Relaxed point defects in Al7Sb2Te8 (P1)

Each is one defect in a periodic cell, named by the atoms that it adds and removes. Nearby atoms may have rearranged, and its site needn't be the most stable one. Unless it was free, the lattice is the bulk crystal's, which may come from another functional.

Al in place of one Te atom (Al43Sb12Te47, charge -1), relaxed in r2SCAN+rVV10:
102
Lattice="-9.75 0.001 6.9346 2.4378 -0.0218 13.6684 -0.0233 21.3453 -0.0295" pbc="T T T"
Te -0.193 8.411 2.542
Te -3.575 19.362 2.504
Te -3.581 2.096 2.633
Te 0.064 12.764 2.575
Sb 0.059 17.004 2.598
Te -0.05 4.427 2.748
Te -3.589 6.563 2.697
Te -3.746 10.795 2.727
Sb 0.53 0.027 2.987
Al -4.653 17.038 3.321
Al -4.807 4.352 3.448
Al -1.203 10.565 3.427
Al -1.356 14.875 3.396
Al -1.068 19.276 3.458
Al -1.059 2.092 3.58
Al -5.09 8.642 3.612
Sb -5.098 0.014 5.444
Te -4.962 12.844 5.834
Te -1.459 6.515 5.986
Te -1.123 14.816 6.05
Te -5.013 16.913 5.954
Sb -4.94 4.355 6.095
Te -1.295 10.572 6.078
Te -8.463 14.834 6.124
Te -1.426 19.208 6.107
Te -1.461 2.025 6.225
Te -8.747 19.227 6.183
Te -8.778 2.041 6.288
Te -4.934 8.701 6.268
Al 1.163 2.01 6.73
Al -6.106 19.253 6.699
Al -6.154 2.078 6.788
Al 0.928 6.356 6.844
Al -2.521 16.929 6.821
Al -6.317 6.523 6.912
Al -2.645 12.757 6.873
Al -9.707 4.401 7.026
Al -2.425 4.375 6.964
Al -6.209 11.041 7.269
Te -6.09 14.807 9.242
Te 1.194 14.824 9.204
Te -2.557 8.561 9.34
Te 1.291 19.342 9.295
Te 1.291 2.07 9.428
Te 1.158 10.792 9.389
Te -6.037 19.315 9.383
Te -6.016 2.073 9.479
Te -6.01 6.534 9.546
Te 1.317 6.479 9.477
Te -2.249 12.814 9.499
Sb -2.385 17.036 9.458
Te -2.503 4.435 9.621
Sb -1.921 0.027 9.862
Al -6.201 10.794 9.88
Al 0.212 17.018 10.093
Al -0.195 8.59 10.239
Al -3.738 14.87 10.24
Al -7.091 16.971 10.176
Al -7.231 4.338 10.295
Al 0.052 4.313 10.266
Al -3.709 10.676 10.338
Al -3.529 19.286 10.332
Al -3.504 2.095 10.445
Al -7.526 8.68 10.35
Sb -0.228 -0.015 12.24
Te -7.179 12.406 12.24
Sb -7.554 21.311 12.27
Te -0.169 12.804 12.708
Te -0.138 16.889 12.732
Te -3.833 6.504 12.817
Te -7.453 16.853 12.817
Sb -7.365 4.266 12.948
Sb -0.049 4.297 12.913
Te 0.126 8.487 12.902
Te -3.582 14.813 12.908
Te -7.267 8.33 13.018
Te -3.627 10.463 13.015
Te -3.875 19.194 12.983
Te -3.902 2.021 13.092
Al -8.541 19.206 13.549
Al -1.236 19.224 13.492
Al -1.283 2.033 13.607
Al -4.962 12.633 13.62
Al 2.206 12.722 13.591
Al 2.342 16.925 13.626
Al -1.442 6.454 13.699
Al -8.462 10.557 13.662
Al -4.975 16.916 13.7
Al -4.843 4.381 13.821
Al -1.125 10.665 13.755
Te -1.257 14.842 16.057
Te -4.978 8.487 16.235
Te -4.815 12.8 16.275
Sb -4.813 17.028 16.338
Te -4.927 4.425 16.476
Sb -4.347 0.025 16.731
Al -6.067 10.614 17.148
Al -6.216 14.903 17.132
Al -5.957 19.284 17.202
Al -5.939 2.088 17.311
Te -6.277 6.501 19.694
Te -6.204 10.594 19.783

Al in place of one Te atom (Al43Sb12Te47, charge -3), relaxed in r2SCAN+rVV10:
102
Lattice="-9.75 0.001 6.9346 2.4378 -0.0218 13.6684 -0.0233 21.3453 -0.0295" pbc="T T T"
Te -0.18 8.425 2.536
Te 0.05 12.778 2.536
Sb 0.001 17.001 2.555
Te -3.68 2.223 2.733
Te -0.074 4.459 2.728
Te -3.591 6.592 2.734
Te -3.745 10.808 2.714
Sb 0.323 0.028 2.765
Al -1.403 14.881 3.348
Al -1.197 10.58 3.402
Al -4.735 16.928 3.386
Al -1.181 19.276 3.37
Al -1.13 2.118 3.511
Al -4.872 4.428 3.523
Al -5.081 8.659 3.619
Sb -5.037 0.004 5.496
Te -4.968 12.829 5.829
Te -1.363 6.516 6.003
Te -1.111 14.813 5.998
Te -5.03 16.844 6.019
Te -1.404 19.178 6.027
Te -1.29 10.571 6.055
Te -8.475 14.836 6.065
Te -8.65 19.173 6.123
Te -1.422 2.06 6.156
Sb -4.908 4.4 6.157
Te -8.645 2.116 6.257
Te -4.937 8.714 6.278
Al -6.051 19.23 6.725
Al 1.178 1.948 6.754
Al -6.06 2.087 6.84
Al -2.632 12.769 6.835
Al -2.508 16.933 6.782
Al 1.012 6.301 6.88
Al -9.669 4.419 7.014
Al -2.373 4.379 6.96
Al -6.302 6.528 6.969
Al -6.215 11.041 7.276
Te 1.11 14.854 9.213
Sb -2.222 0.014 9.26
Te -2.56 8.567 9.337
Te -6.145 14.766 9.29
Te 1.235 19.414 9.336
Te 1.139 10.769 9.386
Sb -2.421 17.077 9.414
Te -6.136 19.263 9.389
Te 1.247 1.968 9.496
Te -6.066 2.117 9.51
Te 1.318 6.438 9.52
Te -2.278 12.827 9.464
Te -2.487 4.394 9.608
Te -6.024 6.539 9.601
Al -6.222 10.805 9.887
Al 0.163 17.08 10.1
Al -0.198 8.55 10.241
Al -3.755 14.911 10.192
Al -7.167 16.954 10.182
Al -3.566 19.392 10.169
Al -3.483 1.976 10.302
Al 0.046 4.238 10.296
Al -7.278 4.333 10.328
Al -3.721 10.689 10.311
Al -7.519 8.68 10.373
Te -7.194 12.404 12.243
Sb -7.627 21.316 12.192
Te -0.176 12.796 12.689
Te -0.146 16.932 12.74
Te -3.802 6.451 12.846
Te -7.406 16.911 12.837
Sb -0.018 4.258 12.946
Te 0.113 8.477 12.905
Te -3.581 14.845 12.862
Te -3.732 19.277 12.878
Te -3.725 1.919 13.009
Sb -7.304 4.202 12.984
Te -7.24 8.326 13.038
Te -3.633 10.487 12.99
Sb 0.537 -0.018 13.245
Al -4.957 12.675 13.583
Al 2.207 12.736 13.553
Al 2.34 16.936 13.583
Al -4.891 17.035 13.629
Al -8.542 19.273 13.555
Al -1.102 19.334 13.577
Al -1.12 1.932 13.724
Al -1.413 6.406 13.724
Al -8.46 10.54 13.662
Al -1.129 10.661 13.741
Al -4.738 4.244 13.776
Te -1.32 14.761 16.063
Te -4.963 8.509 16.227
Te -4.874 12.824 16.238
Sb -4.849 17.034 16.277
Te -1.278 19.191 16.266
Te -4.959 4.411 16.421
Sb -4.312 0.023 16.73
Al -6.077 10.624 17.126
Al -6.281 14.942 17.072
Al -5.97 19.305 17.144
Al -5.939 2.064 17.279
Te -6.231 6.526 19.685
Te -6.203 10.604 19.761

Sb in place of one Al atom (Al41Sb13Te48, charge +2), relaxed in r2SCAN+rVV10:
102
Lattice="-9.75 0.001 6.9346 2.4378 -0.0218 13.6684 -0.0233 21.3453 -0.0295" pbc="T T T"
Te -0.113 8.506 2.469
Te -3.605 19.363 2.528
Te -3.562 2.046 2.597
Te -3.532 6.497 2.619
Sb 0.039 17.041 2.64
Te -3.765 10.798 2.667
Te 0.092 12.823 2.684
Te -0.131 4.491 2.921
Al -4.674 17.03 3.342
Al -4.775 4.282 3.393
Al -1.192 10.637 3.437
Al -4.933 8.581 3.534
Al -1.377 14.926 3.459
Al -1.102 19.299 3.49
Al -1.078 2.03 3.619
Sb -5.128 21.328 5.414
Te -1.384 6.439 5.868
Te -4.975 12.846 5.906
Sb -4.906 4.313 6.041
Te -5.026 16.904 5.975
Te -1.31 10.545 6.093
Te -1.144 14.839 6.112
Te -1.441 19.222 6.139
Te -4.642 8.593 6.158
Te -8.64 10.619 6.229
Te -8.454 14.867 6.175
Te -8.752 19.239 6.198
Te -1.479 1.968 6.257
Al 1.162 1.997 6.688
Al 1.024 6.416 6.729
Al -6.202 6.538 6.741
Al -6.12 19.228 6.728
Al -6.116 2.048 6.783
Al -2.392 4.335 6.949
Al -6.047 10.755 6.902
Al -2.62 12.752 6.883
Al -2.55 16.95 6.868
Sb -9.64 4.581 6.992
Te 1.17 14.809 9.245
Te -6.147 14.832 9.304
Te 1.277 19.331 9.312
Te 1.302 2.032 9.384
Te -6.069 6.507 9.406
Te 1.281 6.494 9.375
Te -2.582 8.467 9.373
Te -6.04 19.352 9.4
Te -6.032 2.07 9.463
Te 1.115 10.756 9.473
Te -2.342 12.78 9.538
Sb -2.394 17.011 9.503
Te -2.492 4.425 9.601
Te -6.184 10.803 9.559
Sb -1.923 21.331 9.804
Sb -9.214 0.025 9.911
Al 0.088 4.277 10.138
Al 0.204 17.004 10.139
Al -0.2 8.566 10.248
Al -7.112 17.02 10.21
Al -7.248 4.307 10.283
Al -7.484 8.609 10.316
Al -3.637 10.606 10.325
Al -3.811 14.892 10.309
Al -3.485 2.05 10.395
Al -3.537 19.267 10.351
Sb -0.22 21.283 12.179
Sb -7.542 21.308 12.257
Te -0.106 12.815 12.703
Sb -0.138 4.307 12.806
Te -3.872 6.548 12.815
Te -7.42 12.817 12.782
Te -7.467 16.882 12.84
Te -0.154 16.883 12.774
Sb -7.328 4.272 12.927
Te 0.104 8.502 12.898
Te -3.859 2.009 13.04
Te -7.218 8.505 12.972
Te -3.756 10.533 13.003
Te -3.583 14.827 12.97
Te -3.884 19.218 13.002
Al -1.25 19.216 13.514
Al -1.246 1.947 13.586
Al -1.472 6.499 13.649
Al -8.554 19.219 13.568
Al -4.794 4.35 13.745
Al -8.497 10.71 13.742
Al -1.179 10.712 13.675
Al -5.064 12.751 13.744
Al 2.236 12.799 13.713
Al -4.99 16.941 13.727
Al 2.317 16.95 13.673
Te -1.264 14.827 16.099
Te -4.879 4.357 16.385
Te -4.762 12.755 16.402
Sb -4.831 16.987 16.363
Te -5.054 8.317 16.611
Sb -4.373 21.308 16.702
Al -5.919 2.047 17.206
Al -6.248 14.877 17.187
Al -5.986 19.232 17.217
Al -6.123 10.67 17.261
Te -6.023 6.814 19.119
Te -6.305 1.981 19.879

Sb in place of one Al atom (Al41Sb13Te48, charge -2), relaxed in r2SCAN+rVV10:
102
Lattice="-9.75 0.001 6.9346 2.4378 -0.0218 13.6684 -0.0233 21.3453 -0.0295" pbc="T T T"
Te 0.166 4.625 2.467
Te -0.112 8.514 2.455
Te -3.509 6.468 2.609
Te -3.72 10.764 2.638
Te 0.106 12.844 2.648
Te -3.616 19.357 2.584
Sb 0.032 17.087 2.655
Sb 0.491 0.153 3.174
Al -1.161 10.639 3.408
Al -1.364 14.949 3.44
Al -4.687 17.046 3.382
Al -1.102 19.368 3.532
Sb -0.825 2.453 4.366
Sb -5.114 0.006 5.37
Te -1.386 6.124 5.888
Te -4.98 12.817 5.919
Sb -4.898 4.288 5.983
Te -4.745 8.503 6.034
Te -5.047 16.914 6.015
Te -1.304 10.534 6.067
Te -8.609 10.573 6.149
Te -1.154 14.827 6.102
Te -8.474 14.87 6.172
Te -1.429 19.158 6.176
Te -8.759 19.259 6.235
Al 0.911 2.07 6.435
Al -6.164 2.066 6.713
Al 1.02 6.297 6.719
Al -6.115 19.297 6.72
Al -9.612 4.461 6.832
Al -6.269 6.418 6.799
Al -6.029 10.67 6.852
Al -2.615 12.727 6.86
Al -2.567 16.925 6.896
Te -1.884 1.493 6.957
Al -2.448 4.046 7.029
Te 1.285 2.108 9.252
Te -2.503 8.524 9.285
Te 1.149 14.836 9.271
Te -6.166 14.857 9.336
Te -5.987 2.082 9.398
Te 1.331 6.471 9.375
Te -5.853 6.57 9.442
Te 1.161 10.755 9.448
Te 1.234 19.326 9.372
Te -6.074 19.391 9.416
Te -6.166 10.767 9.51
Te -2.344 12.82 9.513
Sb -2.432 17.045 9.533
Te -2.52 4.492 9.646
Sb -1.838 0.006 9.972
Al 0.06 4.272 10.178
Al -7.152 4.373 10.203
Al -0.127 8.539 10.213
Al 0.168 17.023 10.183
Al -7.119 17.061 10.236
Al -7.457 8.537 10.264
Al -3.607 10.616 10.269
Al -3.82 14.917 10.318
Al -3.473 2.105 10.366
Al -3.561 19.335 10.39
Sb -0.181 -0.002 12.373
Sb -7.521 21.299 12.38
Te -0.1 12.804 12.712
Sb 0.01 4.266 12.816
Te -3.783 6.587 12.824
Te -7.411 12.784 12.783
Te -0.169 16.904 12.819
Sb -7.252 4.256 12.861
Te -7.274 8.449 12.921
Te 0.118 8.491 12.863
Te -3.738 10.551 12.926
Te -7.467 16.879 12.87
Te -3.921 2.054 12.977
Te -3.591 14.834 12.978
Te -3.882 19.218 13.044
Al -1.348 2.059 13.591
Al -1.379 6.384 13.623
Al -8.546 19.231 13.63
Al -1.241 19.268 13.572
Al -4.783 4.415 13.747
Al -8.482 10.655 13.727
Al -1.161 10.666 13.652
Al -5.049 12.735 13.739
Al 2.263 12.743 13.667
Al 2.318 16.973 13.684
Al -4.991 16.955 13.76
Te -4.954 8.538 16.132
Te -1.275 2.047 16.159
Te -1.281 14.827 16.15
Te -4.95 4.461 16.387
Te -4.775 12.82 16.39
Sb -4.85 17.042 16.398
Sb -4.385 0.001 16.656
Al -2.39 4.219 16.982
Al -2.567 8.511 17.054
Al -5.971 2.105 17.179
Al -6.032 10.613 17.158
Al -6.25 14.919 17.178
Al -6.009 19.323 17.237
Te -6.177 6.587 19.501
Te -6.329 2.043 19.83

Sb in place of one Al atom (Al41Sb13Te48, charge -4), relaxed in r2SCAN+rVV10:
102
Lattice="-9.75 0.001 6.9346 2.4378 -0.0218 13.6684 -0.0233 21.3453 -0.0295" pbc="T T T"
Sb -1.046 0.247 1.443
Te -0.132 8.496 2.466
Te 0.062 12.859 2.635
Sb -0.013 17.108 2.597
Te -3.689 19.184 2.643
Te -3.579 2.194 2.664
Te -0.042 4.212 2.673
Te -3.544 6.511 2.66
Te -3.742 10.777 2.66
Al -0.983 19.551 3.184
Al -1.17 10.639 3.4
Al -1.415 14.99 3.401
Al -4.808 16.953 3.412
Sb -5.085 0.009 5.369
Te -5.019 12.819 5.932
Sb -4.811 4.309 6.049
Te -1.384 6.482 5.97
Te -1.373 19.264 5.983
Te -1.362 1.92 6.108
Te -4.784 8.524 6.081
Te -8.646 10.586 6.146
Te -1.326 10.594 6.063
Te -8.478 14.865 6.118
Te -1.184 14.901 6.067
Te -5.045 16.93 6.071
Al -6.078 2.068 6.745
Al -6.105 19.332 6.73
Al 1.151 1.977 6.773
Al 1.015 6.351 6.762
Al -2.63 12.806 6.834
Al -2.522 17.097 6.836
Al -2.243 4.206 6.863
Al -6.248 6.387 6.864
Al -6.07 10.686 6.878
Al -9.627 4.47 7.068
Te -2.551 8.545 9.301
Te 1.029 14.807 9.301
Te -5.957 2.083 9.44
Te 1.345 6.514 9.433
Te -6.224 14.881 9.381
Te 1.183 19.284 9.412
Te -6.115 19.433 9.445
Te 1.274 2.139 9.47
Te -2.448 4.466 9.528
Te -5.946 6.481 9.518
Te -6.208 10.749 9.535
Te 1.121 10.761 9.457
Te -2.397 12.85 9.493
Sb -2.454 17.097 9.487
Sb -1.901 0.023 9.778
Al -7.331 4.28 10.219
Al -0.171 8.542 10.229
Al 0.11 17.023 10.233
Al -7.192 17.109 10.239
Al -3.422 2.101 10.335
Al 0.063 4.332 10.283
Al -7.485 8.506 10.289
Al -3.638 10.645 10.275
Al -3.848 14.98 10.276
Al -3.556 19.402 10.347
Sb -8.865 0.112 10.395
Sb -0.223 0.009 12.372
Te -0.128 12.802 12.715
Te -3.808 6.554 12.81
Te -7.446 12.82 12.791
Sb -7.347 4.243 12.886
Sb 0.033 4.296 12.915
Te -7.258 8.491 12.946
Te 0.064 8.485 12.883
Te -3.762 10.577 12.933
Te -3.606 14.864 12.941
Te -0.171 16.914 12.868
Te -7.495 16.966 12.872
Te -3.798 2.103 12.979
Te -3.816 19.204 13.003
Sb -6.99 0.018 13.07
Al 2.332 16.984 13.644
Al -8.529 19.365 13.646
Al -1.237 2.056 13.743
Al -4.835 4.381 13.739
Al -1.423 6.369 13.681
Al -8.504 10.684 13.733
Al -1.186 10.674 13.672
Al -5.067 12.778 13.71
Al 2.245 12.773 13.655
Al -5.007 17 13.712
Al -1.198 19.295 13.677
Te -4.974 8.55 16.159
Te -1.357 14.734 16.205
Te -4.982 4.499 16.38
Te -4.835 12.838 16.366
Sb -4.929 17.007 16.354
Sb -4.368 0.023 16.614
Al -2.436 4.271 17.054
Al -2.593 8.535 17.098
Al -6.352 14.921 17.135
Al -6.024 19.332 17.142
Al -5.919 2.121 17.185
Al -6.068 10.631 17.156
Te -6.181 6.558 19.643
Te -6.217 2.152 19.816
Te -6.279 19.215 19.807

Sb in place of one Al atom (Al41Sb13Te48, charge +1, atomic moments summing to 0.6 μB), relaxed in r2SCAN+rVV10:
102
Lattice="-9.75 0.001 6.9346 2.4378 -0.0218 13.6684 -0.0233 21.3453 -0.0295" pbc="T T T"
Te -0.113 8.498 2.458
Te -3.594 19.358 2.526
Te -3.568 2.06 2.603
Te -3.525 6.51 2.624
Sb 0.045 17.034 2.638
Te -3.735 10.801 2.669
Te 0.111 12.817 2.667
Sb 0.519 0.028 2.992
Te -0.145 4.454 3.067
Al -4.67 17.033 3.344
Al -4.773 4.303 3.402
Al -1.174 10.628 3.43
Al -1.366 14.912 3.45
Al -1.095 19.29 3.493
Al -1.088 2.033 3.66
Sb -5.117 21.323 5.4
Te -4.976 12.835 5.917
Sb -4.921 4.313 6.049
Te -1.437 6.51 5.976
Te -5.028 16.901 5.977
Te -4.709 8.564 6.116
Te -1.305 10.547 6.087
Te -1.144 14.835 6.107
Te -1.442 19.217 6.142
Te -8.627 10.602 6.18
Te -8.457 14.864 6.171
Te -8.753 19.237 6.197
Te -1.502 1.967 6.298
Al 1.144 2.01 6.703
Al 0.998 6.407 6.74
Al -6.117 19.236 6.718
Al -6.14 2.037 6.759
Al -6.275 6.513 6.753
Al -6.052 10.732 6.893
Al -2.617 12.744 6.882
Al -2.55 16.945 6.866
Al -2.411 4.351 6.958
Sb -9.602 4.58 7.032
Te 1.173 14.82 9.243
Te -6.141 14.833 9.309
Te 1.281 19.333 9.316
Te 1.313 2.037 9.392
Te -6.068 6.475 9.419
Te 1.31 6.489 9.385
Te -2.572 8.483 9.356
Te -6.039 19.351 9.395
Te -6.03 2.06 9.45
Te 1.132 10.752 9.472
Te -2.329 12.79 9.534
Sb -2.394 17.014 9.501
Te -2.493 4.423 9.611
Te -6.175 10.772 9.551
Sb -1.905 -0.004 9.848
Al 0.088 4.284 10.143
Al 0.204 17.01 10.139
Al -0.186 8.558 10.239
Al -7.107 17.021 10.211
Al -7.275 4.281 10.3
Al -7.485 8.577 10.308
Al -3.624 10.612 10.323
Al -3.803 14.892 10.309
Al -3.536 19.273 10.35
Al -3.495 2.059 10.407
Sb -0.226 21.296 12.191
Sb -7.555 21.321 12.267
Te -0.101 12.81 12.704
Sb -0.104 4.318 12.801
Te -3.858 6.528 12.796
Te -7.416 12.805 12.788
Te -7.465 16.887 12.844
Te -0.153 16.888 12.774
Sb -7.328 4.272 12.943
Te 0.091 8.504 12.892
Te -7.233 8.487 12.96
Te -3.755 10.537 12.989
Te -3.582 14.829 12.969
Te -3.883 19.218 13
Te -3.859 2.018 13.056
Al -1.248 19.223 13.514
Al -1.238 1.983 13.589
Al -8.555 19.227 13.572
Al -1.465 6.481 13.653
Al -8.492 10.694 13.748
Al -1.181 10.707 13.68
Al -5.058 12.746 13.748
Al 2.249 12.77 13.693
Al -4.986 16.942 13.729
Al 2.321 16.947 13.67
Al -4.801 4.36 13.773
Te -1.26 14.828 16.104
Te -4.993 8.456 16.323
Te -4.881 4.381 16.41
Te -4.758 12.793 16.398
Sb -4.829 17.004 16.365
Sb -4.353 21.307 16.672
Al -2.55 8.576 17.14
Al -5.899 2.044 17.209
Al -6.072 10.648 17.199
Al -6.243 14.891 17.182
Al -5.976 19.254 17.215
Te -6.108 6.77 19.227
Te -6.314 1.926 19.849

Sb in place of one Al atom (Al41Sb13Te48, charge -1, atomic moments summing to 0.5 μB), relaxed in r2SCAN+rVV10:
102
Lattice="-9.75 0.001 6.9346 2.4378 -0.0218 13.6684 -0.0233 21.3453 -0.0295" pbc="T T T"
Te 0.145 4.682 2.42
Te -0.112 8.522 2.454
Te -3.635 2.094 2.585
Te -3.536 6.49 2.603
Te 0.118 12.835 2.644
Sb 0.043 17.056 2.639
Te -3.601 19.358 2.569
Te -3.723 10.778 2.65
Al -1.164 10.643 3.413
Al -1.36 14.925 3.432
Al -4.674 17.042 3.37
Al -1.097 19.315 3.516
Sb -0.774 2.374 4.128
Sb -5.12 -0.003 5.417
Te -1.421 6.185 5.854
Te -4.984 12.817 5.919
Sb -4.924 4.298 6.027
Te -5.04 16.912 6.003
Te -4.749 8.515 6.055
Te -1.31 10.531 6.07
Te -8.619 10.574 6.146
Te -1.151 14.824 6.094
Te -8.466 14.866 6.161
Te -1.43 19.168 6.159
Te -8.76 19.255 6.219
Al 0.908 2.024 6.579
Al -6.173 2.061 6.75
Al 0.97 6.337 6.732
Al -6.125 19.272 6.727
Te -1.785 1.592 6.838
Al -6.288 6.448 6.816
Al -6.043 10.682 6.863
Al -2.618 12.727 6.858
Al -2.559 16.923 6.881
Al -2.451 4.131 7.028
Te 1.306 2.079 9.335
Te -2.514 8.516 9.292
Te 1.162 14.843 9.255
Te -6.143 14.85 9.319
Te -5.988 2.085 9.441
Te 1.316 6.473 9.381
Te 1.268 19.346 9.354
Te -6.049 19.377 9.417
Te -5.877 6.564 9.46
Te -6.165 10.773 9.521
Te 1.153 10.76 9.461
Te -2.328 12.816 9.507
Sb -2.405 17.041 9.517
Te -2.517 4.482 9.651
Sb -9.197 0.045 10.001
Sb -1.838 0.025 9.962
Al 0.059 4.275 10.191
Al -7.184 4.373 10.205
Al -0.144 8.55 10.225
Al -7.107 17.043 10.222
Al 0.194 17.032 10.165
Al -7.465 8.553 10.278
Al -3.604 10.62 10.271
Al -3.801 14.911 10.31
Al -3.47 2.103 10.419
Al -3.531 19.322 10.372
Sb -0.175 -0.005 12.361
Sb -7.563 21.321 12.354
Te -0.102 12.801 12.711
Sb -0.007 4.289 12.83
Te -3.866 6.526 12.827
Te -7.417 12.784 12.785
Te -0.162 16.903 12.8
Sb -7.371 4.237 12.869
Te -7.287 8.453 12.934
Te 0.075 8.476 12.877
Te -3.745 10.546 12.925
Te -7.458 16.88 12.856
Te -3.892 2.023 13.043
Te -3.583 14.829 12.969
Te -3.876 19.218 13.023
Al -1.289 2.059 13.628
Al -1.447 6.387 13.622
Al -8.546 19.217 13.613
Al -1.237 19.256 13.557
Al -8.496 10.666 13.741
Al -1.175 10.675 13.663
Al -5.052 12.733 13.734
Al 2.261 12.744 13.664
Al -4.978 16.95 13.741
Al 2.323 16.96 13.668
Al -4.861 4.355 13.769
Te -4.958 8.543 16.13
Te -1.272 14.832 16.127
Te -4.948 4.439 16.412
Te -4.767 12.817 16.383
Sb -4.833 17.037 16.379
Sb -4.346 0.013 16.688
Al -2.388 4.265 17.034
Al -2.584 8.54 17.075
Al -5.942 2.092 17.233
Al -6.037 10.62 17.157
Al -6.24 14.915 17.168
Al -5.973 19.31 17.228
Te -6.181 6.617 19.479
Te -6.339 2.047 19.872
Al -7.178 4.471 20.454

Sb in place of one Al atom (Al41Sb13Te48, charge -3, atomic moments summing to 0.4 μB), relaxed in r2SCAN+rVV10:
102
Lattice="-9.75 0.001 6.9346 2.4378 -0.0218 13.6684 -0.0233 21.3453 -0.0295" pbc="T T T"
Sb -1.011 0.377 1.701
Te -0.135 8.486 2.463
Te 0.081 12.831 2.62
Sb -0.015 17.066 2.574
Te -3.61 2.24 2.697
Te -0.036 4.166 2.731
Te -3.542 6.53 2.667
Te -3.744 10.789 2.661
Al -1.044 19.462 3.212
Al -1.177 10.625 3.398
Al -1.401 14.941 3.379
Sb -5.064 0.031 5.369
Te -5.024 12.827 5.921
Te -1.406 6.488 5.982
Te -1.181 14.883 6.044
Te -5.035 16.914 6.012
Te -1.429 19.296 6.002
Sb -4.845 4.343 6.069
Te -4.808 8.526 6.082
Te -8.648 10.58 6.138
Te -1.332 10.59 6.06
Te -8.48 14.859 6.111
Te -1.426 1.929 6.177
Te -8.662 2.143 6.199
Al -6.09 19.307 6.664
Al 1.173 19.369 6.683
Al -6.075 2.085 6.762
Al 1.078 2.089 6.785
Al 0.995 6.394 6.777
Al -2.64 12.794 6.831
Al -2.519 17.07 6.8
Al -2.287 4.237 6.904
Al -6.288 6.412 6.884
Al -6.077 10.695 6.877
Al -9.647 4.443 7.121
Te 1.088 14.802 9.249
Te -2.559 8.546 9.301
Te -6.21 14.876 9.346
Te 1.344 6.524 9.443
Sb -2.394 17.064 9.449
Te 1.233 19.309 9.387
Te -5.966 19.355 9.368
Te -5.932 2.097 9.454
Te 1.301 2.135 9.477
Te -5.954 6.499 9.531
Te -6.211 10.76 9.533
Te 1.112 10.769 9.458
Te -2.387 12.848 9.486
Te -2.445 4.481 9.574
Sb -1.811 0.061 9.884
Al -7.318 4.301 10.235
Al -0.183 8.552 10.235
Al 0.172 17.011 10.17
Al -7.181 17.098 10.198
Al 0.078 4.338 10.294
Al -7.494 8.525 10.298
Al -3.643 10.647 10.271
Al -3.839 14.973 10.257
Al -3.445 19.362 10.331
Sb -8.652 21.04 10.279
Al -3.417 2.125 10.392
Sb -0.198 0.021 12.442
Te -0.134 12.804 12.702
Te -3.821 6.539 12.828
Te -7.45 12.83 12.777
Te -0.172 16.909 12.802
Te -7.513 17.003 12.833
Sb -7.17 0.101 12.865
Sb -7.354 4.293 12.902
Sb 0.024 4.285 12.93
Te 0.047 8.489 12.886
Te -3.769 10.576 12.927
Te -3.618 14.868 12.922
Te -3.839 2.091 13.031
Te -7.263 8.512 12.953
Te -3.854 19.216 12.967
Al 2.238 12.758 13.642
Al 2.326 16.968 13.619
Al -1.253 19.255 13.615
Al -1.431 6.372 13.69
Al -8.514 10.701 13.734
Al -1.197 10.682 13.673
Al -5.075 12.772 13.702
Al -5.024 16.991 13.693
Al -1.282 2.076 13.772
Al -4.852 4.39 13.788
Te -1.33 14.738 16.135
Te -4.983 8.544 16.162
Sb -4.913 17.016 16.335
Te -1.271 19.175 16.261
Te -5.011 4.533 16.429
Te -4.81 12.824 16.355
Sb -4.337 0.053 16.65
Al -2.344 16.914 17.026
Al -2.462 4.325 17.078
Al -2.602 8.551 17.097
Al -6.075 10.631 17.148
Al -6.311 14.908 17.126
Al -5.901 2.146 17.24
Al -5.978 19.337 17.169
Te -6.23 6.533 19.679
Te -6.279 19.218 19.82
